Relaxed structures: RbSc2Cl7

Biaxial strain was applied to RbSc2Cl7 in the (001) plane. Positive strain is tensile. Indices refer to the conventional cell of the ordered crystal (Cmmm). The atoms and the rest of the lattice relaxed, so that the only stress is the imposed one.

RbSc2Cl7 (Cmmm), relaxed in r2SCAN+D3(BJ) (our DFT code):
{"group": "Cmmm", "cell": {"a": 8.045, "b": 13.026, "c": 4.966}, "sites": [["Cl", "2c", 0, 0.5, 0.5], ["Cl", "4i", 0, 0.2982, 0], ["Cl", "8q", 0.1887, 0.1411, 0.5], ["Rb", "2a", 0, 0, 0], ["Sc", "4j", 0, 0.3029, 0.5]]}

RbSc2Cl7 (Cmmm), relaxed in LDA (CP2K):
{"group": "Cmmm", "cell": {"a": 7.89, "b": 12.73, "c": 4.877}, "sites": [["Cl", "2c", 0, 0.5, 0.5], ["Cl", "4i", 0, 0.2967, 0], ["Cl", "8q", 0.1883, 0.14, 0.5], ["Rb", "2a", 0, 0, 0], ["Sc", "4j", 0, 0.3028, 0.5]]}

RbSc2Cl7 (Cmmm), -3% biaxial strain in the (001) plane, relaxed in r2SCAN (our DFT code):
{"group": "Cmmm", "cell": {"a": 7.832, "b": 12.732, "c": 5.04}, "sites": [["Cl", "2c", 0, 0.5, 0.5], ["Cl", "4i", 0, 0.2972, 0], ["Cl", "8q", 0.1883, 0.1386, 0.5], ["Rb", "2a", 0, 0, 0], ["Sc", "4j", 0, 0.3022, 0.5]]}

RbSc2Cl7 (Cmmm), -3% biaxial strain in the (001) plane, relaxed in PBEsol (our DFT code):
{"group": "Cmmm", "cell": {"a": 7.744, "b": 12.595, "c": 4.998}, "sites": [["Cl", "2c", 0, 0.5, 0.5], ["Cl", "4i", 0, 0.2969, 0], ["Cl", "8q", 0.1879, 0.1382, 0.5], ["Rb", "2a", 0, 0, 0], ["Sc", "4j", 0, 0.3022, 0.5]]}

RbSc2Cl7 (Cmmm), -3% biaxial strain in the (001) plane, relaxed in r2SCAN+D3(BJ) (our DFT code):
{"group": "Cmmm", "cell": {"a": 7.804, "b": 12.635, "c": 5.014}, "sites": [["Cl", "2c", 0, 0.5, 0.5], ["Cl", "4i", 0, 0.2971, 0], ["Cl", "8q", 0.1882, 0.1378, 0.5], ["Rb", "2a", 0, 0, 0], ["Sc", "4j", 0, 0.3019, 0.5]]}

RbSc2Cl7 (Cmmm), -3% biaxial strain in the (001) plane, relaxed in LDA (CP2K):
{"group": "Cmmm", "cell": {"a": 7.653, "b": 12.348, "c": 4.924}, "sites": [["Cl", "2c", 0, 0.5, 0.5], ["Cl", "4i", 0, 0.2955, 0], ["Cl", "8q", 0.1878, 0.1365, 0.5], ["Rb", "2a", 0, 0, 0], ["Sc", "4j", 0, 0.3017, 0.5]]}

RbSc2Cl7 (Cmmm), -1.5% biaxial strain in the (001) plane, relaxed in r2SCAN (our DFT code):
{"group": "Cmmm", "cell": {"a": 7.953, "b": 12.929, "c": 5.014}, "sites": [["Cl", "2c", 0, 0.5, 0.5], ["Cl", "4i", 0, 0.2977, 0], ["Cl", "8q", 0.1886, 0.1402, 0.5], ["Rb", "2a", 0, 0, 0], ["Sc", "4j", 0, 0.3027, 0.5]]}

RbSc2Cl7 (Cmmm), -1.5% biaxial strain in the (001) plane, relaxed in PBEsol (our DFT code):
{"group": "Cmmm", "cell": {"a": 7.864, "b": 12.79, "c": 4.974}, "sites": [["Cl", "2c", 0, 0.5, 0.5], ["Cl", "4i", 0, 0.2977, 0], ["Cl", "8q", 0.1882, 0.1399, 0.5], ["Rb", "2a", 0, 0, 0], ["Sc", "4j", 0, 0.3027, 0.5]]}

RbSc2Cl7 (Cmmm), -1.5% biaxial strain in the (001) plane, relaxed in r2SCAN+D3(BJ) (our DFT code):
{"group": "Cmmm", "cell": {"a": 7.925, "b": 12.83, "c": 4.989}, "sites": [["Cl", "2c", 0, 0.5, 0.5], ["Cl", "4i", 0, 0.2976, 0], ["Cl", "8q", 0.1885, 0.1395, 0.5], ["Rb", "2a", 0, 0, 0], ["Sc", "4j", 0, 0.3025, 0.5]]}

RbSc2Cl7 (Cmmm), -1.5% biaxial strain in the (001) plane, relaxed in LDA (CP2K):
{"group": "Cmmm", "cell": {"a": 7.771, "b": 12.539, "c": 4.899}, "sites": [["Cl", "2c", 0, 0.5, 0.5], ["Cl", "4i", 0, 0.296, 0], ["Cl", "8q", 0.1881, 0.1383, 0.5], ["Rb", "2a", 0, 0, 0], ["Sc", "4j", 0, 0.3023, 0.5]]}

RbSc2Cl7 (Cmmm), +1.5% biaxial strain in the (001) plane, relaxed in r2SCAN (our DFT code):
{"group": "Cmmm", "cell": {"a": 8.195, "b": 13.322, "c": 4.969}, "sites": [["Cl", "2c", 0, 0.5, 0.5], ["Cl", "4i", 0, 0.2993, 0], ["Cl", "8q", 0.1889, 0.1435, 0.5], ["Rb", "2a", 0, 0, 0], ["Sc", "4j", 0, 0.3035, 0.5]]}

RbSc2Cl7 (Cmmm), +1.5% biaxial strain in the (001) plane, relaxed in PBEsol (our DFT code):
{"group": "Cmmm", "cell": {"a": 8.103, "b": 13.179, "c": 4.931}, "sites": [["Cl", "2c", 0, 0.5, 0.5], ["Cl", "4i", 0, 0.2996, 0], ["Cl", "8q", 0.1885, 0.1434, 0.5], ["Rb", "2a", 0, 0, 0], ["Sc", "4j", 0, 0.3036, 0.5]]}

RbSc2Cl7 (Cmmm), +1.5% biaxial strain in the (001) plane, relaxed in r2SCAN+D3(BJ) (our DFT code):
{"group": "Cmmm", "cell": {"a": 8.166, "b": 13.221, "c": 4.946}, "sites": [["Cl", "2c", 0, 0.5, 0.5], ["Cl", "4i", 0, 0.299, 0], ["Cl", "8q", 0.1889, 0.1427, 0.5], ["Rb", "2a", 0, 0, 0], ["Sc", "4j", 0, 0.3033, 0.5]]}

RbSc2Cl7 (Cmmm), +1.5% biaxial strain in the (001) plane, relaxed in LDA (CP2K):
{"group": "Cmmm", "cell": {"a": 8.008, "b": 12.921, "c": 4.857}, "sites": [["Cl", "2c", 0, 0.5, 0.5], ["Cl", "4i", 0, 0.2976, 0], ["Cl", "8q", 0.1884, 0.1417, 0.5], ["Rb", "2a", 0, 0, 0], ["Sc", "4j", 0, 0.3033, 0.5]]}

RbSc2Cl7 (Cmmm), +3% biaxial strain in the (001) plane, relaxed in r2SCAN (our DFT code):
{"group": "Cmmm", "cell": {"a": 8.316, "b": 13.519, "c": 4.949}, "sites": [["Cl", "2c", 0, 0.5, 0.5], ["Cl", "4i", 0, 0.3003, 0], ["Cl", "8q", 0.1889, 0.1451, 0.5], ["Rb", "2a", 0, 0, 0], ["Sc", "4j", 0, 0.3037, 0.5]]}

RbSc2Cl7 (Cmmm), +3% biaxial strain in the (001) plane, relaxed in PBEsol (our DFT code):
{"group": "Cmmm", "cell": {"a": 8.223, "b": 13.374, "c": 4.913}, "sites": [["Cl", "2c", 0, 0.5, 0.5], ["Cl", "4i", 0, 0.3009, 0], ["Cl", "8q", 0.1885, 0.1451, 0.5], ["Rb", "2a", 0, 0, 0], ["Sc", "4j", 0, 0.3038, 0.5]]}

RbSc2Cl7 (Cmmm), +3% biaxial strain in the (001) plane, relaxed in r2SCAN+D3(BJ) (our DFT code):
{"group": "Cmmm", "cell": {"a": 8.287, "b": 13.417, "c": 4.927}, "sites": [["Cl", "2c", 0, 0.5, 0.5], ["Cl", "4i", 0, 0.3, 0], ["Cl", "8q", 0.1889, 0.1443, 0.5], ["Rb", "2a", 0, 0, 0], ["Sc", "4j", 0, 0.3036, 0.5]]}

RbSc2Cl7 (Cmmm), +3% biaxial strain in the (001) plane, relaxed in LDA (CP2K):
{"group": "Cmmm", "cell": {"a": 8.126, "b": 13.112, "c": 4.839}, "sites": [["Cl", "2c", 0, 0.5, 0.5], ["Cl", "4i", 0, 0.2988, 0], ["Cl", "8q", 0.1884, 0.1434, 0.5], ["Rb", "2a", 0, 0, 0], ["Sc", "4j", 0, 0.3037, 0.5]]}

RbSc2Cl7 (Cmmm), +3% biaxial strain in the (001) plane, other dimensions held, relaxed in r2SCAN (our DFT code):
{"group": "Cmmm", "cell": {"a": 8.316, "b": 13.519, "c": 4.99}, "sites": [["Cl", "2c", 0, 0.5, 0.5], ["Cl", "4i", 0, 0.3003, 0], ["Cl", "8q", 0.1889, 0.1451, 0.5], ["Rb", "2a", 0, 0, 0], ["Sc", "4j", 0, 0.3035, 0.5]]}

RbSc2Cl7 (Cmmm), +3% biaxial strain in the (001) plane, other dimensions held, relaxed in PBEsol (our DFT code):
{"group": "Cmmm", "cell": {"a": 8.223, "b": 13.374, "c": 4.951}, "sites": [["Cl", "2c", 0, 0.5, 0.5], ["Cl", "4i", 0, 0.3008, 0], ["Cl", "8q", 0.1885, 0.1451, 0.5], ["Rb", "2a", 0, 0, 0], ["Sc", "4j", 0, 0.3037, 0.5]]}

RbSc2Cl7 (Cmmm), +3% biaxial strain in the (001) plane, other dimensions held, relaxed in r2SCAN+D3(BJ) (our DFT code):
{"group": "Cmmm", "cell": {"a": 8.287, "b": 13.417, "c": 4.966}, "sites": [["Cl", "2c", 0, 0.5, 0.5], ["Cl", "4i", 0, 0.3001, 0], ["Cl", "8q", 0.1888, 0.1443, 0.5], ["Rb", "2a", 0, 0, 0], ["Sc", "4j", 0, 0.3035, 0.5]]}

RbSc2Cl7 (Cmmm), +3% biaxial strain in the (001) plane, other dimensions held, relaxed in LDA (CP2K):
{"group": "Cmmm", "cell": {"a": 8.126, "b": 13.112, "c": 4.877}, "sites": [["Cl", "2c", 0, 0.5, 0.5], ["Cl", "4i", 0, 0.2989, 0], ["Cl", "8q", 0.1883, 0.1435, 0.5], ["Rb", "2a", 0, 0, 0], ["Sc", "4j", 0, 0.3035, 0.5]]}
